Relaxed structures from a DFT study of atomic Cl adsorbed on bare monoclinic WO3(001)

They can include metastable forms and reference structures, such as a clean host or a free molecule. Learned potentials proposed many of the starting structures, and made any amorphous part.

A slab (ClO96W32, net moment 1 μB), relaxed in r2SCAN+rVV10 with the first 64 atoms held:
129
Lattice="10.4162 0 0 -0.0416 10.4161 0 0 0 33" pbc="T T F"
O 4.424 1.112 5
O 9.318 1.441 5.007
O 9.612 6.32 5
O 4.089 6.649 5.007
W 4.149 1.048 6.661
W 9.277 1.123 6.662
O 8.126 4.812 6.746
O 2.88 4.854 6.699
W 4.048 6.331 6.662
W 9.336 6.256 6.661
O 2.897 10.02 6.746
O 8.067 10.062 6.699
O 2.665 2.281 6.782
O 5.561 5.127 6.781
O 7.852 7.489 6.782
O 0.332 10.335 6.781
O 7.856 2.3 7.171
O 0.109 2.528 7.24
O 5.28 2.561 7.194
O 0.368 5.108 7.168
O 2.628 7.508 7.171
O 5.297 7.737 7.24
O 0.051 7.769 7.194
O 5.555 10.316 7.168
W 1.564 3.659 7.407
W 6.673 3.763 7.408
W 6.751 8.867 7.407
W 1.444 8.971 7.408
O 9.296 0.739 8.964
O 3.805 1.02 8.976
O 4.067 5.947 8.964
O 8.992 6.228 8.976
O 1.916 3.687 9.095
O 6.723 4.072 9.104
O 7.103 8.895 9.095
O 1.494 9.28 9.104
W 4.215 0.994 10.665
W 9.344 1.102 10.664
O 0.459 2.131 10.727
O 5.624 2.179 10.667
O 8.207 2.538 10.728
O 0.05 4.708 10.725
W 9.402 6.202 10.665
W 4.115 6.31 10.664
O 5.646 7.339 10.727
O 0.395 7.387 10.667
O 2.978 7.746 10.728
O 5.237 9.916 10.725
O 3.039 2.491 11.233
O 5.211 4.751 11.222
O 2.626 5.152 11.223
O 8.226 7.699 11.233
O -0.018 9.959 11.222
O 7.813 10.36 11.223
W 1.601 3.622 11.293
W 6.707 3.693 11.293
O 7.883 5.107 11.284
W 6.788 8.83 11.293
W 1.478 8.902 11.293
O 2.654 10.315 11.284
O 4.554 1.029 12.857
O 9.432 1.367 12.868
O 9.741 6.237 12.857
O 4.203 6.575 12.868
O 6.737 3.255 12.978
O 1.201 3.59 12.987
O 1.509 8.463 12.977
O 6.39 8.796 12.988
W 4.151 0.988 14.548
O 3.071 4.719 14.548
O 8.254 9.93 14.549
W 9.466 0.922 14.55
O 2.721 2.132 14.601
O 8.323 4.673 14.618
O 5.746 5.088 14.628
W 4.237 6.13 14.55
W 9.343 6.195 14.559
O 7.917 7.343 14.633
O 3.094 9.88 14.607
O 0.515 10.294 14.626
O 7.968 2.086 15.112
O 5.293 2.496 15.133
O 0.496 5.128 15.111
O 2.743 7.293 15.111
O 0.072 7.702 15.129
O 5.673 10.345 15.097
O 0.133 2.446 15.182
W 6.821 3.514 15.183
W 1.543 3.62 15.169
O 5.321 7.657 15.177
W 1.596 8.722 15.183
W 6.724 8.838 15.17
O 9.45 0.543 16.732
O 3.823 0.913 16.743
O 4.226 5.767 16.732
O 9.069 6.123 16.762
O 1.983 3.59 16.852
O 6.889 3.88 16.886
O 7.111 8.86 16.863
O 1.67 9.093 16.882
W 9.53 0.844 18.43
W 4.165 0.959 18.433
W 4.302 6.059 18.431
W 9.42 6.2 18.464
O 0.511 2.028 18.633
O 5.668 2.064 18.583
O 0.163 4.677 18.568
O 0.472 7.287 18.578
O 5.678 7.268 18.637
O 8.357 2.349 18.681
O 3.12 7.551 18.711
O 5.318 9.931 18.709
O 8.291 7.625 18.915
O 3.125 2.367 19.045
O 5.371 4.678 19.042
O 0.137 9.873 19.044
W 1.603 3.601 19.136
O 2.808 5.046 19.079
O 8.005 5.006 19.119
O 7.987 10.28 19.103
W 6.887 3.434 19.153
W 1.696 8.695 19.188
W 6.81 8.807 19.158
O 2.808 10.215 19.165
O 6.849 3.161 20.817
O 1.309 3.539 20.796
O 1.614 8.386 20.843
O 6.583 8.675 20.824
Cl 9.265 5.772 21.05

A slab (ClO96W32, net moment 1 μB), relaxed in r2SCAN+rVV10 with the first 64 atoms held:
129
Lattice="10.4162 0 0 -0.0416 10.4161 0 0 0 33" pbc="T T F"
O 4.424 1.112 5
O 9.318 1.441 5.007
O 9.612 6.32 5
O 4.089 6.649 5.007
W 4.149 1.048 6.661
W 9.277 1.123 6.662
O 8.126 4.812 6.746
O 2.88 4.854 6.699
W 4.048 6.331 6.662
W 9.336 6.256 6.661
O 2.897 10.02 6.746
O 8.067 10.062 6.699
O 2.665 2.281 6.782
O 5.561 5.127 6.781
O 7.852 7.489 6.782
O 0.332 10.335 6.781
O 7.856 2.3 7.171
O 0.109 2.528 7.24
O 5.28 2.561 7.194
O 0.368 5.108 7.168
O 2.628 7.508 7.171
O 5.297 7.737 7.24
O 0.051 7.769 7.194
O 5.555 10.316 7.168
W 1.564 3.659 7.407
W 6.673 3.763 7.408
W 6.751 8.867 7.407
W 1.444 8.971 7.408
O 9.296 0.739 8.964
O 3.805 1.02 8.976
O 4.067 5.947 8.964
O 8.992 6.228 8.976
O 1.916 3.687 9.095
O 6.723 4.072 9.104
O 7.103 8.895 9.095
O 1.494 9.28 9.104
W 4.215 0.994 10.665
W 9.344 1.102 10.664
O 0.459 2.131 10.727
O 5.624 2.179 10.667
O 8.207 2.538 10.728
O 0.05 4.708 10.725
W 9.402 6.202 10.665
W 4.115 6.31 10.664
O 5.646 7.339 10.727
O 0.395 7.387 10.667
O 2.978 7.746 10.728
O 5.237 9.916 10.725
O 3.039 2.491 11.233
O 5.211 4.751 11.222
O 2.626 5.152 11.223
O 8.226 7.699 11.233
O -0.018 9.959 11.222
O 7.813 10.36 11.223
W 1.601 3.622 11.293
W 6.707 3.693 11.293
O 7.883 5.107 11.284
W 6.788 8.83 11.293
W 1.478 8.902 11.293
O 2.654 10.315 11.284
O 4.554 1.029 12.857
O 9.432 1.367 12.868
O 9.741 6.237 12.857
O 4.203 6.575 12.868
O 6.733 3.256 12.977
O 1.205 3.587 12.989
O 1.507 8.462 12.977
O 6.39 8.796 12.987
W 9.457 0.919 14.547
W 9.339 6.195 14.55
O 8.257 9.917 14.544
W 4.156 0.988 14.552
O 2.728 2.137 14.624
O 3.061 4.723 14.562
O 8.322 4.67 14.6
O 5.737 5.089 14.65
W 4.228 6.135 14.559
O 7.908 7.337 14.618
O 3.095 9.885 14.61
O 0.514 10.297 14.615
O 7.968 2.076 15.09
O 5.299 2.494 15.13
O 0.485 5.124 15.112
O 2.737 7.304 15.109
O 0.065 7.7 15.123
O 5.682 10.34 15.106
O 0.136 2.438 15.192
W 6.825 3.513 15.173
W 1.538 3.62 15.183
O 5.32 7.658 15.184
W 1.585 8.729 15.173
W 6.727 8.83 15.179
O 9.427 0.525 16.73
O 3.859 0.918 16.743
O 9.03 6.128 16.743
O 4.191 5.799 16.756
O 1.949 3.614 16.877
O 6.939 3.855 16.872
O 7.142 8.826 16.869
O 1.636 9.116 16.868
W 9.497 0.818 18.429
W 4.208 0.969 18.432
W 9.388 6.178 18.43
W 4.313 6.078 18.468
O 0.504 2.02 18.627
O 5.695 2.04 18.588
O 0.435 7.283 18.58
O 5.709 7.252 18.623
O 3.103 7.576 18.584
O 8.367 2.321 18.706
O 0.146 4.696 18.686
O 5.328 9.895 18.703
O 5.403 4.633 18.905
O 3.127 2.366 19.037
O 8.298 7.562 19.048
O 0.138 9.887 19.048
O 2.774 5.03 19.083
W 1.71 8.7 19.141
O 2.821 10.216 19.145
O 7.988 10.24 19.112
W 1.571 3.521 19.16
W 6.927 3.491 19.159
O 8.066 4.986 19.155
W 6.795 8.783 19.186
O 6.813 3.208 20.818
O 1.332 3.461 20.828
O 1.661 8.363 20.793
O 6.53 8.684 20.848
Cl 3.851 5.987 21.051

A slab (ClO96W32, net moment 1 μB), relaxed in r2SCAN+rVV10 with the first 64 atoms held:
129
Lattice="10.4162 0 0 -0.0416 10.4161 0 0 0 33" pbc="T T F"
O 4.424 1.112 5
O 9.318 1.441 5.007
O 9.612 6.32 5
O 4.089 6.649 5.007
W 4.149 1.048 6.661
W 9.277 1.123 6.662
O 8.126 4.812 6.746
O 2.88 4.854 6.699
W 4.048 6.331 6.662
W 9.336 6.256 6.661
O 2.897 10.02 6.746
O 8.067 10.062 6.699
O 2.665 2.281 6.782
O 5.561 5.127 6.781
O 7.852 7.489 6.782
O 0.332 10.335 6.781
O 7.856 2.3 7.171
O 0.109 2.528 7.24
O 5.28 2.561 7.194
O 0.368 5.108 7.168
O 2.628 7.508 7.171
O 5.297 7.737 7.24
O 0.051 7.769 7.194
O 5.555 10.316 7.168
W 1.564 3.659 7.407
W 6.673 3.763 7.408
W 6.751 8.867 7.407
W 1.444 8.971 7.408
O 9.296 0.739 8.964
O 3.805 1.02 8.976
O 4.067 5.947 8.964
O 8.992 6.228 8.976
O 1.916 3.687 9.095
O 6.723 4.072 9.104
O 7.103 8.895 9.095
O 1.494 9.28 9.104
W 4.215 0.994 10.665
W 9.344 1.102 10.664
O 0.459 2.131 10.727
O 5.624 2.179 10.667
O 8.207 2.538 10.728
O 0.05 4.708 10.725
W 9.402 6.202 10.665
W 4.115 6.31 10.664
O 5.646 7.339 10.727
O 0.395 7.387 10.667
O 2.978 7.746 10.728
O 5.237 9.916 10.725
O 3.039 2.491 11.233
O 5.211 4.751 11.222
O 2.626 5.152 11.223
O 8.226 7.699 11.233
O -0.018 9.959 11.222
O 7.813 10.36 11.223
W 1.601 3.622 11.293
W 6.707 3.693 11.293
O 7.883 5.107 11.284
W 6.788 8.83 11.293
W 1.478 8.902 11.293
O 2.654 10.315 11.284
O 4.554 1.029 12.857
O 9.432 1.367 12.868
O 9.741 6.237 12.857
O 4.203 6.575 12.868
O 6.731 3.254 12.977
O 1.2 3.586 12.99
O 1.498 8.464 12.977
O 6.381 8.794 12.985
W 4.146 0.979 14.548
O 3.062 4.716 14.534
W 4.22 6.133 14.55
W 9.33 6.195 14.548
O 8.238 9.93 14.53
W 9.443 0.922 14.558
O 2.721 2.13 14.61
O 8.312 4.675 14.606
O 5.732 5.086 14.626
O 7.905 7.344 14.6
O 3.082 9.875 14.596
O 0.498 10.293 14.655
O 7.967 2.1 15.109
O 5.29 2.485 15.128
O 0.482 5.121 15.11
O 2.732 7.289 15.091
O 0.061 7.695 15.13
O 5.669 10.33 15.111
O 0.141 2.439 15.203
W 6.802 3.521 15.177
W 1.536 3.621 15.165
O 5.317 7.646 15.194
W 1.581 8.721 15.18
W 6.721 8.825 15.176
O 9.364 0.532 16.741
O 3.829 0.89 16.727
O 4.183 5.754 16.748
O 9.004 6.139 16.727
O 1.999 3.641 16.852
O 6.85 3.906 16.872
O 7.156 8.816 16.86
O 1.682 9.055 16.881
W 4.198 0.917 18.413
W 9.522 0.904 18.43
O 0.521 2.067 18.361
W 4.288 6.081 18.441
W 9.374 6.139 18.412
O 5.624 2.083 18.585
O 8.289 2.341 18.576
O 0.151 4.69 18.572
O 0.404 7.271 18.618
O 5.662 7.262 18.594
O 5.359 9.909 18.634
O 3.063 7.477 18.743
O 3.075 2.302 19.017
O 8.274 7.534 19.045
O 0.165 9.893 18.968
W 1.625 3.55 19.058
O 5.359 4.694 19.086
O 8.059 4.968 19.146
O 8.011 10.235 19.14
W 6.883 3.484 19.153
O 2.797 4.971 19.154
W 1.639 8.701 19.187
W 6.844 8.795 19.168
O 2.851 10.146 19.153
O 1.155 3.315 20.703
O 6.87 3.129 20.801
O 1.547 8.428 20.848
O 6.506 8.69 20.818
Cl 9.9 1.592 21.129

A slab (ClO96W32, net moment 1 μB), relaxed in r2SCAN+rVV10 with the first 64 atoms held:
129
Lattice="10.4162 0 0 -0.0416 10.4161 0 0 0 33" pbc="T T F"
O 4.424 1.112 5
O 9.318 1.441 5.007
O 9.612 6.32 5
O 4.089 6.649 5.007
W 4.149 1.048 6.661
W 9.277 1.123 6.662
O 8.126 4.812 6.746
O 2.88 4.854 6.699
W 4.048 6.331 6.662
W 9.336 6.256 6.661
O 2.897 10.02 6.746
O 8.067 10.062 6.699
O 2.665 2.281 6.782
O 5.561 5.127 6.781
O 7.852 7.489 6.782
O 0.332 10.335 6.781
O 7.856 2.3 7.171
O 0.109 2.528 7.24
O 5.28 2.561 7.194
O 0.368 5.108 7.168
O 2.628 7.508 7.171
O 5.297 7.737 7.24
O 0.051 7.769 7.194
O 5.555 10.316 7.168
W 1.564 3.659 7.407
W 6.673 3.763 7.408
W 6.751 8.867 7.407
W 1.444 8.971 7.408
O 9.296 0.739 8.964
O 3.805 1.02 8.976
O 4.067 5.947 8.964
O 8.992 6.228 8.976
O 1.916 3.687 9.095
O 6.723 4.072 9.104
O 7.103 8.895 9.095
O 1.494 9.28 9.104
W 4.215 0.994 10.665
W 9.344 1.102 10.664
O 0.459 2.131 10.727
O 5.624 2.179 10.667
O 8.207 2.538 10.728
O 0.05 4.708 10.725
W 9.402 6.202 10.665
W 4.115 6.31 10.664
O 5.646 7.339 10.727
O 0.395 7.387 10.667
O 2.978 7.746 10.728
O 5.237 9.916 10.725
O 3.039 2.491 11.233
O 5.211 4.751 11.222
O 2.626 5.152 11.223
O 8.226 7.699 11.233
O -0.018 9.959 11.222
O 7.813 10.36 11.223
W 1.601 3.622 11.293
W 6.707 3.693 11.293
O 7.883 5.107 11.284
W 6.788 8.83 11.293
W 1.478 8.902 11.293
O 2.654 10.315 11.284
O 4.554 1.029 12.857
O 9.432 1.367 12.868
O 9.741 6.237 12.857
O 4.203 6.575 12.868
O 6.738 3.243 12.974
O 1.208 3.594 12.989
O 1.512 8.458 12.979
O 6.395 8.798 12.988
W 9.337 6.185 14.549
W 9.469 0.926 14.55
W 4.155 0.986 14.55
O 2.726 2.133 14.609
O 3.067 4.731 14.581
O 8.324 4.661 14.59
O 5.75 5.086 14.592
W 4.251 6.133 14.558
O 7.915 7.338 14.618
O 3.092 9.883 14.606
O 8.257 9.929 14.561
O 0.512 10.296 14.598
O 7.965 2.084 15.13
O 5.293 2.498 15.126
O 0.489 5.125 15.119
O 2.747 7.31 15.145
O 0.07 7.697 15.121
O 5.681 10.338 15.107
O 0.126 2.448 15.162
W 6.82 3.512 15.176
W 1.543 3.619 15.175
O 5.329 7.657 15.179
W 1.586 8.72 15.165
W 6.737 8.836 15.181
O 9.481 0.557 16.748
O 3.866 0.908 16.735
O 4.307 5.75 16.742
O 9.016 6.094 16.723
O 1.934 3.547 16.866
O 6.872 3.921 16.867
O 7.155 8.829 16.869
O 1.597 9.155 16.86
O 3.056 7.575 18.349
W 9.452 0.911 18.439
W 4.238 0.967 18.419
W 4.223 6.154 18.429
W 9.41 6.15 18.403
O 5.664 2.128 18.529
O 0.435 7.286 18.489
O 8.31 2.329 18.588
O 5.691 7.3 18.621
O 0.494 2.019 18.744
O 0.165 4.69 18.675
O 5.401 9.961 18.725
O 2.808 4.998 18.961
O 8.316 7.527 19.048
O 3.122 2.315 19.073
O 5.384 4.75 19.119
O 8.088 4.967 19.148
W 1.643 8.757 19.051
O 0.174 9.887 19.123
O 2.866 10.161 19.094
O 8.057 10.208 19.128
W 1.631 3.554 19.176
W 6.835 3.58 19.162
W 6.827 8.749 19.187
O 1.805 8.2 20.676
O 6.853 3.154 20.795
O 1.422 3.575 20.849
O 6.576 8.666 20.851
Cl 3.826 6.871 21.14
